Relaxed structures from a DFT study of acetylacetone (enol) adsorbed on bare α-Al2O3(0001)

They can include metastable forms and reference structures, such as a clean host or a free molecule. Learned potentials proposed many of the starting structures, and made any amorphous part.

A slab (Al56C5H8O86), relaxed in r2SCAN+rVV10 with the first 35 atoms held:
155
Lattice="12.5758 0 0 -6.2879 10.891 0 0 0 28" pbc="T T F"
Al 0.001 0 5
Al 8.085 1.556 5
Al 3.594 3.112 5
Al -0.897 4.668 5
Al 7.187 6.224 5
Al 2.696 7.78 5
Al -1.796 9.335 5
O 11.002 0.59 5.137
O 1.299 1.069 5.137
O 3.871 1.453 5.137
O 6.511 2.146 5.137
O 9.383 2.625 5.137
O -0.621 3.009 5.137
O 2.019 3.702 5.137
O 4.892 4.181 5.137
O 7.464 4.565 5.137
O -2.472 5.258 5.137
O 0.401 5.737 5.137
O 2.972 6.121 5.137
O 5.612 6.814 5.137
O -4.091 7.293 5.137
O -1.519 7.677 5.137
O 1.121 8.369 5.137
O 3.994 8.848 5.137
O 6.565 9.233 5.137
O -3.37 9.925 5.137
O -0.498 10.404 5.137
O 2.074 10.789 5.137
Al 5.391 1.038 6.002
Al 0.899 2.594 6.002
Al 8.984 4.149 6.002
Al 4.492 5.705 6.002
Al 0.001 7.261 6.002
Al -4.49 8.817 6.002
Al 3.594 10.373 6.002
Al 2.693 0.519 6.284
Al 10.781 2.072 6.283
Al 6.288 3.631 6.283
Al 1.797 5.19 6.287
Al -2.693 6.742 6.278
Al 5.391 8.3 6.288
Al 0.901 9.853 6.282
O 4.275 0.069 7.274
O 6.793 0.567 7.278
O 9.594 0.936 7.283
O -0.212 1.614 7.288
O 2.302 2.116 7.288
O 5.1 2.497 7.287
O 7.869 3.172 7.283
O 10.388 3.665 7.275
O 0.616 4.036 7.274
O 3.378 4.732 7.292
O 5.893 5.229 7.288
O 8.693 5.597 7.275
O -1.112 6.282 7.275
O 1.408 6.784 7.284
O 4.201 7.157 7.294
O 6.967 7.842 7.285
O -3.096 8.343 7.266
O -0.282 8.715 7.269
O 2.484 9.403 7.28
O 4.992 9.898 7.279
O -4.778 10.272 7.287
Al -1.798 9.334 8.131
Al 8.085 1.55 8.18
Al 3.59 3.114 8.188
Al -0.885 4.662 8.159
Al 7.189 6.226 8.173
Al 2.692 7.792 8.192
Al 6.283 10.885 8.185
Al 5.39 1.05 8.58
Al 0.905 2.585 8.584
Al 8.977 4.134 8.564
Al 4.486 5.716 8.585
Al 0.011 7.259 8.607
Al -4.497 8.829 8.61
Al 3.596 10.373 8.584
O -2.303 5.123 9.44
O 0.221 5.618 9.447
O -1.538 7.902 9.418
O -0.67 10.321 9.445
O 8.376 0.107 9.483
O 11.171 0.475 9.49
O 1.122 0.972 9.501
O 3.886 1.663 9.489
O 6.684 2.042 9.482
O 9.2 2.537 9.484
O -0.599 3.206 9.486
O 2.182 3.584 9.502
O 4.706 4.106 9.5
O 7.489 4.776 9.489
O 2.981 6.328 9.515
O 5.787 6.705 9.493
O 8.314 7.195 9.458
O 1.313 8.263 9.459
O 3.81 8.767 9.497
O 6.561 9.452 9.468
O -3.183 9.809 9.479
Al -2.671 6.711 10.341
Al 2.693 0.493 10.501
Al 10.788 2.073 10.482
Al 6.293 3.643 10.486
Al 1.768 5.217 10.512
Al 5.399 8.312 10.491
Al 0.899 9.839 10.473
Al -0.885 4.69 10.736
Al -1.754 9.372 10.664
Al 8.083 1.56 10.763
Al 3.584 3.114 10.771
Al 7.204 6.266 10.76
Al 2.654 7.777 10.794
Al -6.263 10.868 10.775
O -1.295 6.244 11.501
O -0.288 8.901 11.547
O 6.959 0.451 11.619
O 9.605 1.15 11.626
O -0.395 1.514 11.627
O 2.478 1.992 11.638
O 5.113 2.708 11.634
O 7.689 3.093 11.626
O -2.009 3.583 11.614
O 0.606 4.259 11.648
O 3.178 4.644 11.637
O 6.084 5.142 11.633
O 8.737 5.847 11.609
O 4.206 7.374 11.635
O 6.823 7.783 11.62
O -2.918 8.255 11.617
O 2.286 9.316 11.639
O 5.176 9.784 11.649
O -4.751 10.429 11.646
O -2.181 10.843 11.615
Al 0.9 2.593 11.694
Al 8.987 4.172 11.688
Al 4.489 5.71 11.679
O 1.494 6.704 11.662
Al 3.596 10.378 11.717
Al 5.388 1.045 11.758
Al -0.067 7.298 12.127
Al -4.545 8.836 12.227
H -2.452 7.97 12.427
O -1.041 7.527 13.729
H -0.426 4.921 13.944
O -3.981 8.429 13.9
H 6.773 6.427 13.974
C -1.539 6.623 14.489
C -4.003 7.323 14.56
C -0.627 5.497 14.857
C -2.875 6.576 14.928
C 7.219 6.795 14.907
H 0.331 5.897 15.196
H 6.583 7.605 15.266
H -1.042 4.833 15.611
H -3.101 5.722 15.553
H 7.25 5.982 15.628

A slab (Al56C5H8O86), relaxed in r2SCAN+rVV10 with the first 35 atoms held:
155
Lattice="12.5758 0 0 -6.2879 10.891 0 0 0 28" pbc="T T F"
Al 0.001 0 5
Al 8.085 1.556 5
Al 3.594 3.112 5
Al -0.897 4.668 5
Al 7.187 6.224 5
Al 2.696 7.78 5
Al -1.796 9.335 5
O 11.002 0.59 5.137
O 1.299 1.069 5.137
O 3.871 1.453 5.137
O 6.511 2.146 5.137
O 9.383 2.625 5.137
O -0.621 3.009 5.137
O 2.019 3.702 5.137
O 4.892 4.181 5.137
O 7.464 4.565 5.137
O -2.472 5.258 5.137
O 0.401 5.737 5.137
O 2.972 6.121 5.137
O 5.612 6.814 5.137
O -4.091 7.293 5.137
O -1.519 7.677 5.137
O 1.121 8.369 5.137
O 3.994 8.848 5.137
O 6.565 9.233 5.137
O -3.37 9.925 5.137
O -0.498 10.404 5.137
O 2.074 10.789 5.137
Al 5.391 1.038 6.002
Al 0.899 2.594 6.002
Al 8.984 4.149 6.002
Al 4.492 5.705 6.002
Al 0.001 7.261 6.002
Al -4.49 8.817 6.002
Al 3.594 10.373 6.002
Al 2.697 0.519 6.284
Al 10.778 2.074 6.282
Al 6.292 3.629 6.287
Al 1.799 5.189 6.283
Al -2.695 6.742 6.279
Al 5.389 8.299 6.283
Al 0.899 9.853 6.288
O 4.28 0.064 7.288
O 6.795 0.562 7.296
O 9.595 0.928 7.281
O -0.211 1.615 7.281
O 2.305 2.117 7.287
O 5.107 2.49 7.292
O 7.868 3.17 7.282
O 10.386 3.667 7.271
O 0.617 4.045 7.275
O 3.377 4.726 7.289
O 5.883 5.229 7.276
O 8.693 5.602 7.274
O -1.107 6.292 7.266
O 1.404 6.781 7.287
O 4.199 7.158 7.286
O 6.963 7.843 7.274
O -3.092 8.345 7.275
O -0.285 8.717 7.284
O 2.483 9.399 7.279
O 4.996 9.895 7.283
O -4.78 10.273 7.283
Al -0.898 4.674 8.133
Al 12.571 0.001 8.181
Al 8.096 1.556 8.192
Al 3.6 3.11 8.188
Al 7.177 6.218 8.162
Al 2.692 7.786 8.181
Al -1.796 9.335 8.177
Al 5.404 1.036 8.594
Al 0.908 2.589 8.575
Al 8.976 4.142 8.606
Al 4.486 5.703 8.581
Al 0.012 7.265 8.609
Al -4.499 8.832 8.569
Al 3.591 10.371 8.579
O -2.271 5.165 9.418
O 8.281 7.208 9.435
O 8.389 0.093 9.507
O 11.171 0.473 9.486
O 1.119 0.978 9.489
O 3.893 1.658 9.492
O 6.691 2.035 9.51
O 9.196 2.509 9.456
O -0.602 3.202 9.451
O 2.185 3.585 9.496
O 4.707 4.097 9.505
O 7.455 4.779 9.45
O 0.2 5.636 9.481
O 2.98 6.321 9.491
O 5.772 6.695 9.485
O -1.519 7.879 9.457
O 1.312 8.263 9.465
O 3.81 8.763 9.49
O 6.577 9.442 9.477
O -3.198 9.804 9.483
O -0.676 10.301 9.498
Al -2.739 6.749 10.334
Al 2.709 0.507 10.484
Al 10.764 2.083 10.463
Al 6.334 3.637 10.512
Al 1.777 5.203 10.487
Al 5.391 8.292 10.479
Al 0.9 9.834 10.499
Al -0.899 4.628 10.67
Al 7.206 6.201 10.746
Al 0.006 0 10.766
Al 8.1 1.591 10.794
Al 3.607 3.115 10.773
Al 2.669 7.769 10.764
Al -1.769 9.299 10.771
O -2.038 3.576 11.53
O 8.757 5.787 11.519
O 6.978 0.449 11.639
O 9.62 1.142 11.644
O -0.4 1.531 11.623
O 2.485 2 11.633
O 5.131 2.696 11.639
O 0.594 4.26 11.623
O 3.184 4.64 11.643
O 6.086 5.118 11.639
O -1.295 6.207 11.618
O 1.536 6.674 11.619
O 4.205 7.362 11.621
O 6.802 7.734 11.607
O -2.91 8.186 11.6
O -0.268 8.861 11.642
O 2.289 9.288 11.646
O 5.176 9.777 11.623
O -4.76 10.466 11.627
O -2.183 10.836 11.628
Al 5.396 1.03 11.742
Al 0.906 2.597 11.703
O 7.756 3.129 11.663
Al 4.502 5.703 11.681
Al -4.478 8.805 11.74
Al 3.592 10.362 11.67
Al 9.039 4.198 12.131
Al 0.058 7.285 12.225
H -1.842 6.039 12.412
O -2.756 4.784 13.738
H 10.337 2.131 13.834
H 2.063 5.417 13.845
O -0.336 6.718 13.899
C -1.929 4.112 14.453
C 0.103 5.675 14.516
C 10.252 2.705 14.768
C 1.569 5.647 14.799
C -0.667 4.561 14.881
H 9.204 2.674 15.072
H 1.911 6.634 15.112
H 10.877 2.242 15.527
H -0.126 3.835 15.473
H 1.846 4.894 15.533

A slab (Al56C5H8O86), relaxed in r2SCAN+rVV10 with the first 35 atoms held:
155
Lattice="12.5758 0 0 -6.2879 10.891 0 0 0 28" pbc="T T F"
Al 0.001 0 5
Al 8.085 1.556 5
Al 3.594 3.112 5
Al -0.897 4.668 5
Al 7.187 6.224 5
Al 2.696 7.78 5
Al -1.796 9.335 5
O 11.002 0.59 5.137
O 1.299 1.069 5.137
O 3.871 1.453 5.137
O 6.511 2.146 5.137
O 9.383 2.625 5.137
O -0.621 3.009 5.137
O 2.019 3.702 5.137
O 4.892 4.181 5.137
O 7.464 4.565 5.137
O -2.472 5.258 5.137
O 0.401 5.737 5.137
O 2.972 6.121 5.137
O 5.612 6.814 5.137
O -4.091 7.293 5.137
O -1.519 7.677 5.137
O 1.121 8.369 5.137
O 3.994 8.848 5.137
O 6.565 9.233 5.137
O -3.37 9.925 5.137
O -0.498 10.404 5.137
O 2.074 10.789 5.137
Al 5.391 1.038 6.002
Al 0.899 2.594 6.002
Al 8.984 4.149 6.002
Al 4.492 5.705 6.002
Al 0.001 7.261 6.002
Al -4.49 8.817 6.002
Al 3.594 10.373 6.002
Al 2.697 0.518 6.281
Al 10.781 2.074 6.287
Al 6.289 3.629 6.281
Al 1.796 5.185 6.283
Al -2.693 6.742 6.284
Al 5.391 8.3 6.285
Al 0.897 9.857 6.286
O 4.279 0.058 7.272
O 6.796 0.56 7.281
O 9.589 0.938 7.297
O -0.221 1.618 7.281
O 2.292 2.117 7.265
O 5.108 2.498 7.269
O 7.876 3.178 7.28
O 10.384 3.673 7.282
O 0.609 4.049 7.28
O 3.382 4.736 7.271
O 5.899 5.235 7.283
O 8.698 5.602 7.283
O -1.111 6.279 7.289
O 1.407 6.783 7.293
O 4.202 7.161 7.288
O 6.968 7.838 7.285
O -3.086 8.334 7.281
O -0.284 8.703 7.279
O 2.476 9.4 7.291
O 4.991 9.898 7.288
O -4.781 10.262 7.276
Al 3.589 3.106 8.146
Al 0.003 0.002 8.178
Al 8.076 1.564 8.191
Al -0.896 4.657 8.184
Al 7.194 6.223 8.184
Al 2.695 7.787 8.19
Al -1.79 9.336 8.172
Al 5.396 1.034 8.605
Al 0.899 2.59 8.6
Al 8.987 4.146 8.567
Al 4.493 5.709 8.56
Al 0.003 7.257 8.578
Al -4.494 8.814 8.577
Al 3.586 10.384 8.592
O 3.867 1.671 9.411
O 2.203 3.603 9.444
O 8.365 0.109 9.511
O 11.169 0.483 9.5
O 1.109 0.955 9.452
O 6.706 2.04 9.452
O 9.201 2.557 9.513
O -0.612 3.222 9.474
O 4.712 4.112 9.469
O 7.489 4.767 9.488
O -2.311 5.132 9.499
O 0.221 5.643 9.497
O 3.002 6.319 9.503
O 5.772 6.692 9.499
O 8.295 7.2 9.479
O -1.497 7.869 9.49
O 1.284 8.245 9.507
O 3.8 8.766 9.49
O 6.577 9.435 9.485
O -3.2 9.802 9.462
O -0.681 10.29 9.455
Al 2.712 0.518 10.426
Al 10.794 2.077 10.502
Al 6.283 3.608 10.46
Al 1.801 5.158 10.475
Al -2.69 6.745 10.485
Al 5.39 8.313 10.489
Al 0.864 9.889 10.514
Al 3.605 3.091 10.698
Al 0.016 0.021 10.765
Al 8.041 1.547 10.794
Al -0.873 4.644 10.775
Al 7.188 6.225 10.774
Al 2.684 7.792 10.778
Al -1.792 9.359 10.754
O 2.475 1.986 11.527
O 5.12 2.672 11.538
O 9.591 1.149 11.641
O -0.363 1.542 11.648
O 7.677 3.092 11.635
O -1.998 3.552 11.641
Al 8.999 4.148 11.575
O 0.643 4.219 11.643
O 3.194 4.603 11.62
O 6.066 5.105 11.622
Al 4.485 5.702 11.572
O 8.711 5.813 11.621
O -1.29 6.177 11.625
O 1.578 6.654 11.64
Al -0.002 7.265 11.649
O 4.211 7.372 11.626
O 6.789 7.753 11.629
O -2.909 8.233 11.615
O -0.286 8.928 11.635
O 2.281 9.319 11.641
O 5.174 9.798 11.629
O -4.756 10.486 11.627
O -2.196 10.877 11.572
O 6.883 0.483 11.664
Al -4.485 8.824 11.726
Al 3.592 10.38 11.726
Al 0.944 2.579 11.988
Al 5.309 1.059 12.114
H 2.668 1.849 13.55
H 6.63 3.353 13.573
H 1.482 5.132 13.738
O 4.576 1.515 13.83
O 1.966 2.474 13.881
C 4.875 2.613 14.405
C 2.549 3.52 14.499
C 6.301 2.976 14.557
C 1.631 4.651 14.716
H 6.901 2.089 14.768
C 3.879 3.539 14.822
H 0.655 4.303 15.059
H 6.466 3.749 15.304
H 4.225 4.431 15.325
H 2.047 5.372 15.414

A slab (Al56C5H8O86), relaxed in r2SCAN+rVV10 with the first 35 atoms held:
155
Lattice="12.5758 0 0 -6.2879 10.891 0 0 0 28" pbc="T T F"
Al 0.001 0 5
Al 8.085 1.556 5
Al 3.594 3.112 5
Al -0.897 4.668 5
Al 7.187 6.224 5
Al 2.696 7.78 5
Al -1.796 9.335 5
O 11.002 0.59 5.137
O 1.299 1.069 5.137
O 3.871 1.453 5.137
O 6.511 2.146 5.137
O 9.383 2.625 5.137
O -0.621 3.009 5.137
O 2.019 3.702 5.137
O 4.892 4.181 5.137
O 7.464 4.565 5.137
O -2.472 5.258 5.137
O 0.401 5.737 5.137
O 2.972 6.121 5.137
O 5.612 6.814 5.137
O -4.091 7.293 5.137
O -1.519 7.677 5.137
O 1.121 8.369 5.137
O 3.994 8.848 5.137
O 6.565 9.233 5.137
O -3.37 9.925 5.137
O -0.498 10.404 5.137
O 2.074 10.789 5.137
Al 5.391 1.038 6.002
Al 0.899 2.594 6.002
Al 8.984 4.149 6.002
Al 4.492 5.705 6.002
Al 0.001 7.261 6.002
Al -4.49 8.817 6.002
Al 3.594 10.373 6.002
Al 2.694 0.52 6.28
Al 10.781 2.075 6.282
Al 6.291 3.633 6.283
Al 1.795 5.185 6.286
Al -2.695 6.742 6.287
Al 5.393 8.298 6.284
Al 0.899 9.853 6.284
O 4.284 0.062 7.277
O 6.793 0.563 7.285
O 9.589 0.933 7.279
O -0.22 1.622 7.268
O 2.308 2.12 7.273
O 5.105 2.495 7.28
O 7.865 3.171 7.287
O 10.378 3.673 7.281
O 0.609 4.052 7.284
O 3.386 4.738 7.275
O 5.897 5.232 7.287
O 8.697 5.598 7.281
O -1.11 6.283 7.295
O 1.403 6.784 7.293
O 4.205 7.16 7.288
O 6.971 7.835 7.283
O -3.086 8.333 7.282
O -0.289 8.714 7.293
O 2.475 9.394 7.286
O 4.989 9.896 7.271
O -4.775 10.262 7.266
Al 0.005 0.001 8.148
Al 8.091 1.556 8.184
Al 3.59 3.123 8.164
Al -0.905 4.657 8.192
Al 7.196 6.223 8.185
Al 2.698 7.779 8.187
Al -1.805 9.336 8.177
Al 5.396 1.039 8.557
Al 0.897 2.601 8.606
Al 8.985 4.15 8.584
Al 4.497 5.712 8.575
Al -0.001 7.251 8.582
Al -4.497 8.813 8.601
Al 3.592 10.373 8.578
O 1.11 0.959 9.414
O 2.216 3.605 9.445
O 6.553 9.441 9.444
O 8.374 0.102 9.481
O 11.163 0.481 9.463
O 3.907 1.653 9.472
O 6.667 2.026 9.498
O 9.193 2.533 9.486
O -0.623 3.23 9.463
O 4.715 4.104 9.485
O 7.482 4.772 9.49
O -2.307 5.139 9.496
O 0.221 5.644 9.517
O 2.999 6.322 9.499
O 5.783 6.703 9.501
O 8.302 7.189 9.477
O -1.503 7.877 9.503
O 1.281 8.245 9.502
O 3.803 8.762 9.486
O -3.184 9.811 9.455
O -0.684 10.332 9.502
Al 2.67 0.528 10.427
Al 10.799 2.078 10.479
Al 6.291 3.644 10.488
Al 1.792 5.145 10.509
Al -2.7 6.737 10.494
Al 5.411 8.319 10.483
Al 0.9 9.854 10.493
Al -0.007 0.021 10.699
Al 3.574 3.114 10.735
Al 8.093 1.555 10.77
Al -0.87 4.63 10.795
Al 7.201 6.254 10.776
Al 2.702 7.772 10.771
Al -1.824 9.333 10.763
O 2.451 2.007 11.536
O -4.783 10.48 11.534
O 6.964 0.445 11.622
Al 5.38 1.034 11.552
O 9.61 1.138 11.626
O -0.387 1.529 11.577
O 5.097 2.703 11.62
O 7.682 3.08 11.627
O -2.019 3.547 11.64
O 3.205 4.63 11.633
O 6.081 5.128 11.63
Al 4.5 5.717 11.64
O 8.709 5.815 11.646
O -1.296 6.176 11.637
O 1.584 6.652 11.636
Al 0.006 7.252 11.645
O 4.229 7.383 11.63
O 6.815 7.783 11.64
O -0.293 8.918 11.632
O 2.296 9.299 11.632
O 5.186 9.801 11.622
O -2.224 10.858 11.627
O 0.641 4.166 11.661
Al 8.984 4.15 11.711
O -2.941 8.241 11.651
Al 3.6 10.37 11.726
Al -4.492 8.86 11.986
Al 0.908 2.512 12.107
H -4.977 10.651 13.525
O 1.251 1.713 13.832
H 3.822 3.195 13.755
H -2.064 8.808 13.906
O -4.509 9.855 13.896
H 2.329 3.954 14.319
C 2.383 1.817 14.397
C 3.032 3.148 14.518
C -3.411 10.263 14.563
C 3.11 0.683 14.867
C -2.479 9.16 14.86
H -3.013 8.319 15.307
H 4.035 0.886 15.39
H 3.505 3.269 15.494
H -1.671 9.484 15.509

A slab (Al56C5H8O86), relaxed in r2SCAN+rVV10 with the first 35 atoms held:
155
Lattice="12.5758 0 0 -6.2879 10.891 0 0 0 28" pbc="T T F"
Al 0.001 0 5
Al 8.085 1.556 5
Al 3.594 3.112 5
Al -0.897 4.668 5
Al 7.187 6.224 5
Al 2.696 7.78 5
Al -1.796 9.335 5
O 11.002 0.59 5.137
O 1.299 1.069 5.137
O 3.871 1.453 5.137
O 6.511 2.146 5.137
O 9.383 2.625 5.137
O -0.621 3.009 5.137
O 2.019 3.702 5.137
O 4.892 4.181 5.137
O 7.464 4.565 5.137
O -2.472 5.258 5.137
O 0.401 5.737 5.137
O 2.972 6.121 5.137
O 5.612 6.814 5.137
O -4.091 7.293 5.137
O -1.519 7.677 5.137
O 1.121 8.369 5.137
O 3.994 8.848 5.137
O 6.565 9.233 5.137
O -3.37 9.925 5.137
O -0.498 10.404 5.137
O 2.074 10.789 5.137
Al 5.391 1.038 6.002
Al 0.899 2.594 6.002
Al 8.984 4.149 6.002
Al 4.492 5.705 6.002
Al 0.001 7.261 6.002
Al -4.49 8.817 6.002
Al 3.594 10.373 6.002
Al 2.699 0.522 6.283
Al 10.78 2.076 6.285
Al 6.288 3.628 6.285
Al 1.796 5.185 6.284
Al -2.693 6.739 6.283
Al 5.388 8.299 6.284
Al 0.899 9.857 6.285
O 4.269 0.053 7.285
O 6.793 0.559 7.279
O 9.595 0.932 7.286
O -0.22 1.622 7.279
O 2.293 2.117 7.27
O 5.102 2.492 7.277
O 7.874 3.181 7.278
O 10.381 3.678 7.278
O 0.609 4.05 7.281
O 3.38 4.732 7.278
O 5.893 5.229 7.28
O 8.693 5.614 7.292
O -1.112 6.284 7.281
O 1.408 6.784 7.287
O 4.205 7.158 7.284
O 6.973 7.837 7.288
O -3.085 8.341 7.284
O -0.28 8.706 7.276
O 2.484 9.396 7.286
O 5.007 9.893 7.295
O -4.784 10.263 7.28
Al 0.005 0.021 8.181
Al 8.08 1.562 8.179
Al 3.586 3.107 8.168
Al -0.901 4.665 8.177
Al 7.175 6.213 8.192
Al 2.7 7.781 8.184
Al -1.775 9.329 8.182
Al -4.488 8.816 8.524
Al 5.389 1.039 8.613
Al 0.898 2.6 8.601
Al 8.985 4.152 8.586
Al 4.489 5.698 8.572
Al 0.007 7.257 8.577
Al 3.593 10.374 8.587
O 3.855 1.673 9.437
O 8.374 0.102 9.487
O 11.184 0.469 9.484
O 1.107 0.967 9.458
O 6.703 2.041 9.453
O 9.204 2.539 9.485
O -0.621 3.224 9.469
O 2.199 3.598 9.461
O 4.707 4.099 9.485
O 7.48 4.782 9.484
O -2.3 5.149 9.484
O 0.22 5.647 9.485
O 2.992 6.32 9.493
O 5.772 6.686 9.486
O 8.3 7.247 9.519
O -1.49 7.877 9.481
O 1.29 8.249 9.496
O 3.811 8.756 9.487
O 6.628 9.412 9.533
O -3.241 9.791 9.507
O -0.69 10.289 9.454
Al 2.708 0.552 10.464
Al 10.784 2.08 10.481
Al 6.279 3.599 10.485
Al 1.797 5.163 10.467
Al -2.674 6.745 10.502
Al 5.38 8.289 10.509
Al 0.881 9.88 10.493
Al 3.598 3.086 10.746
Al 0.008 0.029 10.775
Al 8.062 1.552 10.764
Al -0.891 4.657 10.757
Al 7.181 6.206 10.791
Al 2.686 7.783 10.77
Al -1.783 9.367 10.777
Al -4.495 8.812 11.292
O 4.117 0.019 11.57
O 6.936 0.462 11.622
O 9.601 1.148 11.621
O -0.39 1.54 11.633
O 2.447 2.011 11.608
O 5.114 2.656 11.581
O 7.683 3.078 11.631
O -2.008 3.558 11.636
O 0.626 4.244 11.621
O 3.188 4.614 11.631
O 6.064 5.093 11.633
Al 4.489 5.694 11.64
O 8.715 5.801 11.625
O -1.287 6.181 11.631
O 1.577 6.657 11.635
O 4.203 7.359 11.634
O 6.783 7.747 11.605
O -2.913 8.241 11.598
O -0.274 8.931 11.639
O 2.288 9.307 11.631
O 5.166 9.797 11.624
O -4.751 10.481 11.62
Al 8.987 4.141 11.735
Al 0.001 7.268 11.677
Al 3.586 10.379 11.735
Al 0.887 2.606 11.979
Al 5.397 1.043 12.114
H 2.424 0.043 13.358
H 1.692 5.016 13.596
O 5.036 1.127 13.946
H 1.327 1.48 14.047
O 1.138 2.435 13.978
C 3.842 1.295 14.31
C 2.922 0.134 14.35
H -2.796 10.102 14.443
C 2.212 3.172 14.466
C 1.871 4.598 14.595
C 3.434 2.63 14.659
H 4.236 3.32 14.89
H 2.683 5.144 15.069
H 2.191 0.202 15.161
H 0.951 4.712 15.173

The free adsorbate (C5H8O2), relaxed in r2SCAN+rVV10:
15
C5H8O2
C 2.51 -0.575 0.101
C 1.044 -0.73 -0.181
O 0.649 -1.765 -0.768
C 0.133 0.302 0.195
C -1.204 0.165 -0.098
C -2.24 1.174 0.241
O -1.655 -0.902 -0.715
H 3.007 -0.249 -0.816
H 2.933 -1.539 0.377
H 2.706 0.163 0.877
H 0.485 1.186 0.705
H -3.007 0.714 0.868
H -1.813 2.03 0.757
H -2.735 1.509 -0.673
H -0.812 -1.482 -0.869
